Relaxed structures from a DFT study of SiHCl3 adsorbed on bare Si0.5Ge0.5(100), with buckled dimers (p(2×2))

They can include metastable forms and reference structures, such as a clean host or a free molecule. Learned potentials proposed many of the starting structures, and made any amorphous part.

A slab (Cl3Ge28H17Si29), relaxed in r2SCAN+rVV10 with the first 32 atoms held:
77
Lattice="11.0667 0 0 0 11.0667 0 0 0 31" pbc="T T F"
H 3.598 0.842 5.015
H 9.121 0.841 5.006
H 4.704 1.916 5.021
H 10.257 1.954 5.036
H 0.807 3.582 5.037
H 6.372 3.599 5.017
H 1.93 4.685 5.029
H 7.483 4.721 5.046
H 9.133 6.326 5.044
H 3.584 6.371 5
H 4.724 7.489 5.036
H 10.237 7.505 5.044
H 0.831 9.102 5.049
H 6.342 9.119 5.042
H 1.928 10.234 5.017
H 7.467 10.225 5.018
Ge 2.767 0 5.959
Ge 8.3 0 5.959
Si 0 2.767 5.959
Ge 5.533 2.767 5.959
Ge 2.767 5.533 5.959
Si 8.3 5.533 5.959
Si 0 8.3 5.959
Si 5.533 8.3 5.959
Si 1.383 1.383 7.343
Ge 6.917 1.383 7.343
Si 4.15 4.15 7.343
Ge 9.683 4.15 7.343
Si 1.383 6.917 7.343
Si 6.917 6.917 7.343
Ge 4.15 9.683 7.343
Ge 9.683 9.683 7.343
Si 2.71 2.828 8.674
Si 0.042 5.525 8.704
Ge 5.544 5.515 8.724
Ge 2.77 8.253 8.739
Si 8.243 8.325 8.685
Si 5.539 11.062 8.717
Ge 0.01 0.032 8.764
Ge 8.35 2.717 8.786
Ge 4.099 1.408 9.982
Ge 9.647 6.923 9.975
Si 1.422 9.682 10.048
Si 1.35 4.144 10.142
Si 6.961 4.143 10.056
Si 9.738 1.385 10.236
Ge 4.173 6.89 10.227
Ge 6.886 9.682 10.172
Ge 5.549 2.773 11.403
Si 8.283 5.549 11.354
Ge 0.001 8.32 11.39
Si 2.774 11.054 11.358
Si 0.04 2.77 11.587
Ge 2.721 5.485 11.638
Si 5.533 8.292 11.628
Ge 8.354 11.049 11.634
Si 1.483 1.32 12.839
Si 7.009 6.879 12.848
Si 4.048 9.704 12.843
Ge 9.598 4.204 12.878
Ge 7.003 1.513 13.016
Ge 4.074 3.976 13.042
Ge 1.419 7.072 13.02
Si 9.635 9.51 12.971
Si 4.896 0.649 13.613
Si 0.637 10.351 13.603
Si 6.19 4.834 13.65
Si 10.361 6.297 13.735
Ge 3.172 2.128 14.488
Ge 7.902 3.303 14.542
Ge 8.617 7.856 14.48
Ge 2.38 8.867 14.498
H 0.941 3.81 14.963
Si 1.139 4.326 16.322
Cl 2.886 5.343 16.488
Cl 10.681 5.672 16.643
Cl 0.995 2.867 17.713

A slab (Cl3Ge28H17Si29), relaxed in r2SCAN+rVV10 with the first 32 atoms held:
77
Lattice="11.0667 0 0 0 11.0667 0 0 0 31" pbc="T T F"
H 3.598 0.842 5.015
H 9.121 0.841 5.006
H 4.704 1.916 5.021
H 10.257 1.954 5.036
H 0.807 3.582 5.037
H 6.372 3.599 5.017
H 1.93 4.685 5.029
H 7.483 4.721 5.046
H 9.133 6.326 5.044
H 3.584 6.371 5
H 4.724 7.489 5.036
H 10.237 7.505 5.044
H 0.831 9.102 5.049
H 6.342 9.119 5.042
H 1.928 10.234 5.017
H 7.467 10.225 5.018
Ge 2.767 0 5.959
Ge 8.3 0 5.959
Si 0 2.767 5.959
Ge 5.533 2.767 5.959
Ge 2.767 5.533 5.959
Si 8.3 5.533 5.959
Si 0 8.3 5.959
Si 5.533 8.3 5.959
Si 1.383 1.383 7.343
Ge 6.917 1.383 7.343
Si 4.15 4.15 7.343
Ge 9.683 4.15 7.343
Si 1.383 6.917 7.343
Si 6.917 6.917 7.343
Ge 4.15 9.683 7.343
Ge 9.683 9.683 7.343
Si 2.71 2.828 8.674
Si 0.042 5.525 8.704
Ge 5.543 5.515 8.724
Ge 2.769 8.254 8.739
Si 8.242 8.324 8.685
Si 5.539 11.061 8.716
Ge 0.01 0.034 8.763
Ge 8.35 2.718 8.785
Ge 4.1 1.408 9.982
Ge 9.648 6.924 9.975
Si 1.422 9.685 10.047
Si 1.349 4.144 10.142
Si 6.962 4.145 10.056
Si 9.737 1.385 10.236
Ge 4.171 6.89 10.226
Ge 6.886 9.681 10.171
Ge 5.55 2.772 11.4
Si 8.284 5.55 11.355
Ge 0.003 8.323 11.387
Si 2.774 11.055 11.359
Si 0.039 2.771 11.588
Ge 2.718 5.486 11.639
Si 5.532 8.29 11.627
Ge 8.355 11.048 11.632
Si 1.483 1.32 12.841
Si 7.009 6.88 12.849
Si 4.044 9.697 12.843
Ge 9.592 4.203 12.879
Ge 7.001 1.509 13.012
Ge 4.077 3.976 13.037
Ge 1.407 7.072 13.013
Si 9.637 9.509 12.969
Si 4.897 0.64 13.61
Si 6.193 4.834 13.65
Si 0.638 10.351 13.604
Si 10.358 6.288 13.764
Ge 3.179 2.125 14.482
Ge 7.898 3.297 14.541
Ge 8.61 7.863 14.48
Ge 2.376 8.86 14.497
H 1.016 3.858 14.837
Si 1.169 4.301 16.225
Cl 2.912 5.285 16.537
Cl 10.715 5.679 16.509
Cl 0.887 2.81 17.558

A slab (Cl3Ge28H17Si29), relaxed in r2SCAN+rVV10 with the first 32 atoms held:
77
Lattice="11.0667 0 0 0 11.0667 0 0 0 31" pbc="T T F"
H 3.598 0.842 5.015
H 9.121 0.841 5.006
H 4.704 1.916 5.021
H 10.257 1.954 5.036
H 0.807 3.582 5.037
H 6.372 3.599 5.017
H 1.93 4.685 5.029
H 7.483 4.721 5.046
H 9.133 6.326 5.044
H 3.584 6.371 5
H 4.724 7.489 5.036
H 10.237 7.505 5.044
H 0.831 9.102 5.049
H 6.342 9.119 5.042
H 1.928 10.234 5.017
H 7.467 10.225 5.018
Ge 2.767 0 5.959
Ge 8.3 0 5.959
Si 0 2.767 5.959
Ge 5.533 2.767 5.959
Ge 2.767 5.533 5.959
Si 8.3 5.533 5.959
Si 0 8.3 5.959
Si 5.533 8.3 5.959
Si 1.383 1.383 7.343
Ge 6.917 1.383 7.343
Si 4.15 4.15 7.343
Ge 9.683 4.15 7.343
Si 1.383 6.917 7.343
Si 6.917 6.917 7.343
Ge 4.15 9.683 7.343
Ge 9.683 9.683 7.343
Si 2.711 2.829 8.674
Si 0.043 5.526 8.701
Ge 5.545 5.515 8.724
Ge 2.772 8.251 8.739
Si 8.242 8.327 8.687
Si 5.538 11.064 8.718
Ge 0.007 0.031 8.764
Ge 8.348 2.715 8.786
Ge 4.096 1.407 9.985
Ge 9.643 6.916 9.971
Si 1.418 9.676 10.044
Si 1.352 4.148 10.138
Si 6.952 4.134 10.057
Si 9.732 1.38 10.238
Ge 4.184 6.898 10.229
Ge 6.888 9.688 10.176
Si 8.28 5.54 11.345
Ge 5.534 2.776 11.416
Ge 11.054 8.32 11.388
Si 2.766 11.049 11.353
Si 0.038 2.77 11.573
Ge 2.728 5.494 11.63
Si 5.54 8.305 11.638
Ge 8.341 11.057 11.653
Si 1.477 1.326 12.825
Si 7.022 6.873 12.836
Si 4.064 9.739 12.846
Ge 9.614 4.207 12.87
Ge 6.995 1.534 13.042
Ge 1.454 7.089 13.019
Si 9.634 9.51 12.983
Ge 4.062 3.986 13.05
Si 4.866 0.706 13.632
Si 0.636 10.362 13.596
Si 6.177 4.852 13.67
Si 10.391 6.311 13.654
Ge 3.111 2.169 14.516
Ge 8.651 7.815 14.474
Ge 2.392 8.896 14.491
Ge 7.91 3.331 14.56
Cl 5.332 6.805 16.239
Cl 2.299 5.442 16.383
Si 4.094 5.593 17.317
Cl 4.958 3.765 17.471
H 3.907 6.172 18.65

A slab (Cl3Ge28H17Si29), relaxed in r2SCAN+rVV10 with the first 32 atoms held:
77
Lattice="11.0667 0 0 0 11.0667 0 0 0 31" pbc="T T F"
H 3.598 0.842 5.015
H 9.121 0.841 5.006
H 4.704 1.916 5.021
H 10.257 1.954 5.036
H 0.807 3.582 5.037
H 6.372 3.599 5.017
H 1.93 4.685 5.029
H 7.483 4.721 5.046
H 9.133 6.326 5.044
H 3.584 6.371 5
H 4.724 7.489 5.036
H 10.237 7.505 5.044
H 0.831 9.102 5.049
H 6.342 9.119 5.042
H 1.928 10.234 5.017
H 7.467 10.225 5.018
Ge 2.767 0 5.959
Ge 8.3 0 5.959
Si 0 2.767 5.959
Ge 5.533 2.767 5.959
Ge 2.767 5.533 5.959
Si 8.3 5.533 5.959
Si 0 8.3 5.959
Si 5.533 8.3 5.959
Si 1.383 1.383 7.343
Ge 6.917 1.383 7.343
Si 4.15 4.15 7.343
Ge 9.683 4.15 7.343
Si 1.383 6.917 7.343
Si 6.917 6.917 7.343
Ge 4.15 9.683 7.343
Ge 9.683 9.683 7.343
Si 2.71 2.826 8.675
Si 0.041 5.525 8.704
Ge 5.544 5.515 8.724
Ge 2.769 8.255 8.739
Si 8.242 8.323 8.685
Si 5.54 11.06 8.716
Ge 0.01 0.037 8.761
Ge 8.35 2.719 8.787
Ge 4.102 1.408 9.982
Ge 9.649 6.924 9.977
Si 1.423 9.69 10.043
Si 1.348 4.141 10.142
Si 6.964 4.148 10.058
Si 9.736 1.385 10.237
Ge 4.17 6.888 10.225
Ge 6.886 9.679 10.172
Ge 5.553 2.771 11.399
Si 8.289 5.548 11.361
Ge 0.007 8.328 11.378
Si 2.778 11.053 11.36
Si 0.037 2.769 11.591
Ge 2.715 5.486 11.635
Si 5.533 8.286 11.627
Ge 8.358 11.044 11.633
Si 1.484 1.317 12.84
Si 4.037 9.681 12.847
Ge 9.585 4.194 12.886
Si 7.014 6.882 12.853
Ge 6.995 1.501 13.01
Ge 4.083 3.981 13.032
Ge 1.387 7.07 12.993
Si 9.643 9.505 12.967
Si 4.897 0.62 13.614
Si 6.197 4.836 13.648
Si 0.643 10.346 13.608
Si 10.361 6.265 13.81
Ge 3.188 2.12 14.465
Ge 7.887 3.288 14.543
Ge 8.611 7.866 14.484
Ge 2.37 8.839 14.494
H 1.305 4.119 14.624
Si 1.163 4.157 16.081
Cl 10.8 5.669 16.352
Cl 0.353 2.483 16.873
Cl 2.808 4.794 17.064

A slab (Cl3Ge28H17Si29), relaxed in r2SCAN+rVV10 with the first 32 atoms held:
77
Lattice="11.0667 0 0 0 11.0667 0 0 0 31" pbc="T T F"
H 3.598 0.842 5.015
H 9.121 0.841 5.006
H 4.704 1.916 5.021
H 10.257 1.954 5.036
H 0.807 3.582 5.037
H 6.372 3.599 5.017
H 1.93 4.685 5.029
H 7.483 4.721 5.046
H 9.133 6.326 5.044
H 3.584 6.371 5
H 4.724 7.489 5.036
H 10.237 7.505 5.044
H 0.831 9.102 5.049
H 6.342 9.119 5.042
H 1.928 10.234 5.017
H 7.467 10.225 5.018
Ge 2.767 0 5.959
Ge 8.3 0 5.959
Si 0 2.767 5.959
Ge 5.533 2.767 5.959
Ge 2.767 5.533 5.959
Si 8.3 5.533 5.959
Si 0 8.3 5.959
Si 5.533 8.3 5.959
Si 1.383 1.383 7.343
Ge 6.917 1.383 7.343
Si 4.15 4.15 7.343
Ge 9.683 4.15 7.343
Si 1.383 6.917 7.343
Si 6.917 6.917 7.343
Ge 4.15 9.683 7.343
Ge 9.683 9.683 7.343
Si 2.712 2.825 8.67
Si 0.042 5.519 8.699
Ge 5.549 5.512 8.729
Ge 2.765 8.264 8.738
Si 8.25 8.316 8.688
Si 5.542 11.06 8.716
Ge 11.062 0.042 8.761
Ge 8.348 2.72 8.793
Ge 4.102 1.408 9.976
Ge 9.651 6.903 9.979
Si 1.403 9.689 10.037
Si 1.347 4.138 10.134
Si 6.957 4.136 10.075
Ge 4.181 6.908 10.219
Ge 6.906 9.691 10.17
Si 9.726 1.386 10.255
Si 2.729 0.027 11.328
Ge 5.532 2.767 11.415
Si 8.279 5.548 11.377
Ge 11.025 8.345 11.358
Si 0.047 2.768 11.596
Ge 2.746 5.476 11.603
Si 5.56 8.3 11.621
Ge 8.345 11.047 11.672
Si 4.096 9.793 12.759
Si 1.507 1.345 12.852
Ge 9.587 4.168 12.904
Si 7.038 6.91 12.879
Ge 1.343 6.992 12.935
Ge 6.957 1.508 13.046
Ge 4.088 4.003 13.039
Si 9.705 9.52 12.959
Si 4.822 0.731 13.711
Si 6.196 4.872 13.662
Si 10.29 6.286 13.697
Si 0.449 10.631 13.998
Ge 2.253 8.963 14.067
Ge 3.088 2.254 14.549
Ge 8.652 7.892 14.498
Ge 7.869 3.3 14.56
Cl 0.015 0.092 15.969
Cl 4.276 6.768 16.082
Si 3.189 8.519 16.195
Cl 4.491 10.056 16.648
H 2.271 8.383 17.343

A slab (Cl3Ge28H17Si29), relaxed in r2SCAN+rVV10 with the first 32 atoms held:
77
Lattice="11.0667 0 0 0 11.0667 0 0 0 31" pbc="T T F"
H 3.598 0.842 5.015
H 9.121 0.841 5.006
H 4.704 1.916 5.021
H 10.257 1.954 5.036
H 0.807 3.582 5.037
H 6.372 3.599 5.017
H 1.93 4.685 5.029
H 7.483 4.721 5.046
H 9.133 6.326 5.044
H 3.584 6.371 5
H 4.724 7.489 5.036
H 10.237 7.505 5.044
H 0.831 9.102 5.049
H 6.342 9.119 5.042
H 1.928 10.234 5.017
H 7.467 10.225 5.018
Ge 2.767 0 5.959
Ge 8.3 0 5.959
Si 0 2.767 5.959
Ge 5.533 2.767 5.959
Ge 2.767 5.533 5.959
Si 8.3 5.533 5.959
Si 0 8.3 5.959
Si 5.533 8.3 5.959
Si 1.383 1.383 7.343
Ge 6.917 1.383 7.343
Si 4.15 4.15 7.343
Ge 9.683 4.15 7.343
Si 1.383 6.917 7.343
Si 6.917 6.917 7.343
Ge 4.15 9.683 7.343
Ge 9.683 9.683 7.343
Si 5.535 0 8.722
Si 2.71 2.825 8.677
Si 0.051 5.516 8.701
Ge 5.542 5.52 8.722
Ge 2.764 8.262 8.742
Si 8.247 8.316 8.684
Ge 0.007 0.036 8.76
Ge 8.348 2.719 8.784
Ge 4.099 1.416 9.999
Si 6.957 4.146 10.05
Ge 9.66 6.915 9.966
Si 1.416 9.697 10.051
Si 9.735 1.384 10.235
Si 1.354 4.137 10.152
Ge 4.167 6.892 10.224
Ge 6.89 9.676 10.167
Si 8.324 5.51 11.332
Ge 5.554 2.788 11.412
Ge 0.02 8.302 11.363
Si 2.773 11.053 11.378
Si 0.034 2.758 11.595
Ge 2.723 5.496 11.642
Si 5.52 8.309 11.624
Ge 8.326 11.065 11.631
Si 6.976 6.815 12.773
Si 1.509 1.353 12.867
Ge 9.581 4.168 12.882
Si 9.732 9.594 12.916
Si 4.033 9.699 12.874
Ge 6.953 1.503 13.022
Ge 1.366 7.062 12.978
Ge 4.084 3.997 13.055
Si 0.74 10.365 13.639
Si 4.841 0.662 13.659
Si 6.214 4.795 13.708
Si 10.579 6.001 14.064
Ge 8.812 7.696 14.072
Ge 3.141 2.2 14.544
Ge 2.395 8.792 14.502
Ge 7.92 3.24 14.566
Cl 10.987 5.502 16.045
Cl 6.71 9.852 16.068
Si 7.876 8.152 16.195
Cl 6.654 6.567 16.69
H 8.803 8.357 17.326
